Relaxed point defects in GeNi4Si7 (P-43m)

Each is one defect in a periodic cell, named by the atoms that it adds and removes. Nearby atoms may have rearranged, and its site needn't be the most stable one. Unless it was free, the lattice is the bulk crystal's, which may come from another functional.

One interstitial H atom (Ge4HNi16Si28), relaxed in r2SCAN with the lattice free:
49
Lattice="5.3952 5.5421 5.3789 -5.394 5.5427 -5.3809 -5.4042 5.5407 5.3892" pbc="T T T"
Si -5.38 5.551 -2.688
Ni -4.001 4.148 -1.369
Ni -6.726 7.011 -1.386
Si -2.675 2.784 -0.003
Ge -5.372 5.567 0.001
Si -2.677 5.558 -0.003
Si -5.354 8.342 0.001
Si -2.671 8.329 -0.007
Si -8.079 8.387 -0.009
Si -8.077 11.051 -0.008
Ni -1.349 4.147 1.357
Ni -3.993 6.974 1.372
Ni -6.751 9.693 1.368
Ni -1.355 9.689 1.366
Ni -9.407 12.469 1.393
Si -2.678 2.801 2.672
Si 0.036 2.796 2.674
Si -2.676 5.546 2.67
Si -5.384 5.57 2.683
Si 0.035 5.551 2.674
Si -8.069 8.343 2.708
Si -5.381 8.328 2.682
Si -2.668 8.329 2.687
Si 0.017 8.335 2.691
Si -8.07 11.085 2.71
Si -5.379 11.096 2.686
Si -2.668 11.095 2.685
Si -8.076 13.847 2.708
Ni -4.025 4.152 3.987
Ni 1.407 4.15 4.001
Ni -1.33 6.929 3.992
Ni -6.746 6.975 4.019
Ni -4.022 9.683 3.985
Ni -6.745 12.498 4.021
Si -2.728 8.101 5.329
Si -2.73 11.352 5.313
Ge -5.392 5.546 5.384
Ge 0.037 5.544 5.381
Si 2.726 5.556 5.373
Si -5.379 8.327 5.386
Si 0.039 8.309 5.378
Ge -5.377 11.092 5.386
Si -5.391 13.88 5.381
H -2.466 9.736 5.636
Ni 1.406 6.953 6.753
Ni -1.348 9.67 6.766
Ni -4.009 12.544 6.766
Si 0.017 8.307 8.066
Si -2.677 11.117 8.087
